Relaxed surfaces of TmGeO (P63mc)

Miller indices refer to the conventional cell with roughly a = 3.8 Å, c = 16.4 Å. A slab's termination, or an adsorbate's site, needn't be the most stable one. Unless it was free, the lattice is the bulk crystal's, which may come from another functional.

A (10-10) slab (16 Ge, 16 O and 16 Tm atoms), relaxed in r2SCAN:
48
Lattice="3.7734 0 0 0 16.4118 0 0 0 29.4608" pbc="T T F"
Ge 1.887 3.517 7.776
Ge 0 4.897 8.474
Tm 0 1.361 8.95
O 0 15.661 8.962
Tm 1.887 15.046 9.859
O 1.887 0.893 9.955
Tm 1.887 6.801 10.074
O 1.887 8.918 10.075
Ge 0 12.678 10.551
Ge 0 3.641 10.777
Tm 0 9.538 10.933
O 0 7.27 11.072
Ge 1.887 11.886 11.873
Ge 1.887 4.623 12.007
O 1.887 15.544 12.024
Tm 1.887 1.374 12.068
Tm 0 14.974 13.038
O 0 0.847 13.086
O 0 9.066 13.132
Tm 0 6.823 13.193
Ge 1.887 3.529 14.2
O 1.887 7.349 14.25
Tm 1.887 9.579 14.185
Ge 1.887 12.819 14.162
O 0 15.555 15.211
Tm 0 1.373 15.276
Ge 0 4.613 15.298
Ge 0 11.735 15.261
O 1.887 0.86 16.329
Tm 1.887 15.029 16.268
Tm 1.887 6.768 16.422
O 1.887 9.053 16.375
O 0 7.338 17.436
Tm 0 9.58 17.393
Ge 0 12.829 17.454
Ge 0 3.68 17.588
O 1.887 15.475 18.389
Tm 1.887 1.332 18.528
Ge 1.887 11.847 18.683
Ge 1.887 4.473 18.91
O 0 0.712 19.386
Tm 0 15.007 19.387
O 0 9.099 19.506
Tm 0 6.84 19.602
O 1.887 7.455 20.499
Tm 1.887 9.567 20.511
Ge 1.887 13.103 20.986
Ge 0 11.723 21.684

A (10-11) slab (16 Ge, 16 O and 16 Tm atoms), relaxed in r2SCAN with the first 19 atoms held:
48
Lattice="3.7734 0 0 1.8867 16.734 0 0 0 28.0096" pbc="T T F"
Tm 1.887 0.282 11.925
O 3.773 6.368 12.026
Tm 3.773 8.543 12.459
Tm 1.887 14.113 12.457
Ge 1.887 3.494 12.564
O 1.887 16.287 12.89
Ge 3.773 11.754 13.098
Ge 1.887 10.451 13.95
Tm 3.773 5.427 14.06
Ge 1.887 1.978 14.484
O 3.773 7.601 14.493
O 1.887 14.203 14.697
Tm 1.887 16.378 15.13
O 1.887 5.729 15.231
Tm 1.887 7.905 15.664
Tm 3.773 13.475 15.662
Ge 3.773 2.855 15.769
O 3.773 15.649 16.095
Ge 1.887 11.116 16.303
Ge 1.887 3.577 7.685
Tm 3.773 6.485 7.967
O 3.773 8.634 8.287
O 1.887 15.61 8.505
Tm 3.773 1 8.841
O 1.887 6.879 8.928
Tm 1.887 9.107 9.232
Tm 3.773 14.851 9.249
Ge 3.773 4.065 9.314
Ge 1.887 12.313 9.48
O 1.887 0.334 9.748
Ge 3.773 11.334 10.647
Tm 1.887 5.995 10.909
Ge 3.773 2.638 11.274
O 1.887 8.268 11.304
O 3.773 14.852 11.475
Tm 1.887 4.808 17.318
Ge 3.773 9.903 17.322
O 1.887 7.053 17.636
O 3.773 13.466 17.804
Ge 3.773 1.683 17.915
O 3.773 5.262 18.261
Tm 3.773 15.645 18.36
Tm 3.773 7.318 18.716
Tm 1.887 12.794 18.677
O 1.887 14.893 19.048
Ge 1.887 1.751 19.408
Ge 3.773 10.64 19.84
Ge 1.887 9.166 20.304

A (20-21) slab (28 Ge, 28 O and 28 Tm atoms), relaxed in r2SCAN with the first 36 atoms held:
84
Lattice="3.7734 0 0 1.8867 32.9859 0 0 0 28.5781" pbc="T T F"
O 1.887 25.014 11.99
Ge 1.887 4.084 12.096
Ge 3.773 19.417 12.528
Tm 1.887 30.974 12.584
O 3.773 0.194 12.803
Ge 1.887 11.144 12.799
O 3.773 23.223 12.907
Tm 3.773 25.431 13.126
O 1.887 14.95 13.178
Tm 3.773 6.154 13.397
Tm 1.887 17.157 13.397
Ge 3.773 28.689 13.451
O 3.773 8.359 13.616
Ge 1.887 20.415 13.722
Ge 1.887 2.762 14.154
Tm 3.773 14.319 14.209
O 3.773 16.525 14.429
Ge 1.887 27.475 14.425
O 1.887 6.569 14.533
Tm 1.887 8.776 14.752
O 1.887 31.281 14.804
Tm 3.773 0.502 15.023
Tm 3.773 22.485 15.022
Ge 1.887 12.034 15.077
O 3.773 24.69 15.242
Ge 3.773 3.76 15.348
Ge 1.887 19.094 15.779
Tm 3.773 30.65 15.835
Ge 3.773 10.82 16.05
O 3.773 32.856 16.055
O 1.887 22.9 16.158
O 3.773 14.626 16.429
Tm 1.887 25.107 16.378
Tm 1.887 5.83 16.648
Tm 3.773 16.833 16.649
Ge 1.887 28.365 16.703
Ge 1.887 3.349 7.735
Ge 3.773 4.644 8.582
O 1.887 31.992 8.569
Tm 3.773 1.118 8.736
Tm 3.773 22.94 8.85
Ge 1.887 19.983 8.881
O 3.773 25.103 8.959
Tm 3.773 31.297 9.396
O 1.887 0.558 9.693
O 1.887 23.414 9.762
Ge 1.887 28.853 9.805
Tm 1.887 25.666 9.857
O 3.773 15.39 10.141
Tm 1.887 6.447 10.319
Tm 3.773 17.529 10.258
Ge 3.773 20.654 10.427
O 1.887 8.545 10.555
Ge 3.773 3.214 10.782
Tm 1.887 14.71 10.977
Ge 3.773 27.99 11.068
O 1.887 16.974 11.226
O 3.773 6.798 11.348
Tm 3.773 9.075 11.496
Ge 3.773 12.231 11.626
O 3.773 31.599 11.596
Tm 1.887 0.845 11.835
Tm 1.887 22.738 11.828
O 1.887 8.102 16.805
Ge 3.773 19.947 17.109
Tm 1.887 14.058 17.333
O 1.887 16.168 17.504
Ge 3.773 2.745 17.581
O 3.773 6.36 17.554
Tm 3.773 8.446 17.835
Ge 3.773 27.245 17.836
O 3.773 30.842 17.97
Tm 1.887 22.152 18.234
Tm 1.887 0.08 18.313
O 1.887 24.417 18.412
Ge 3.773 11.834 18.541
Tm 1.887 30.256 18.904
Ge 1.887 3.024 19.038
O 1.887 32.38 19.075
Ge 1.887 10.447 19.22
O 3.773 22.671 19.201
Tm 3.773 24.769 19.458
Ge 3.773 28.205 20.272
Ge 1.887 26.775 20.863

A (10-12) slab (16 Ge, 16 O and 16 Tm atoms), relaxed in r2SCAN with the first 21 atoms held:
48
Lattice="3.7734 0 0 0 17.6653 0 0 0 27.2526" pbc="T T F"
Tm 1.887 2.723 11.504
Tm 0 11.555 11.504
Tm 1.887 14.507 11.507
Ge 1.887 9.119 11.706
O 1.887 4.782 12.324
Ge 0 7.684 12.307
O 0 13.614 12.324
O 0 2.808 12.71
Ge 1.887 17.549 12.718
Tm 0 4.869 13.531
O 0 11.238 13.722
Ge 1.887 15.711 14.331
Tm 0 1.514 14.54
Tm 1.887 10.346 14.54
Tm 0 13.298 14.543
Ge 0 7.91 14.742
Ge 1.887 6.475 15.343
O 0 3.573 15.36
O 1.887 12.405 15.36
O 1.887 1.599 15.746
Ge 0 16.34 15.754
Ge 1.887 0.881 7.928
O 0 13.795 7.886
Ge 0 10.395 8.176
Tm 1.887 12.933 8.472
Tm 0 15.822 8.611
Tm 0 3.685 8.684
Ge 1.887 9.487 9.286
O 0 5.734 9.401
O 1.887 14.997 9.376
Ge 0 1.072 9.635
O 1.887 3.914 9.702
Tm 1.887 6.011 10.418
O 1.887 12.5 10.658
Ge 0 16.952 11.292
Tm 1.887 3.734 16.529
O 1.887 9.927 16.646
Tm 0 9.094 17.381
Tm 1.887 0.303 17.558
Tm 1.887 11.967 17.586
Ge 0 14.797 17.652
Ge 1.887 6.672 17.929
O 0 11.102 18.127
O 1.887 2.5 18.382
O 0 0.617 18.551
Ge 0 5.321 18.661
Ge 1.887 14.587 19.13
Tm 0 2.567 19.307
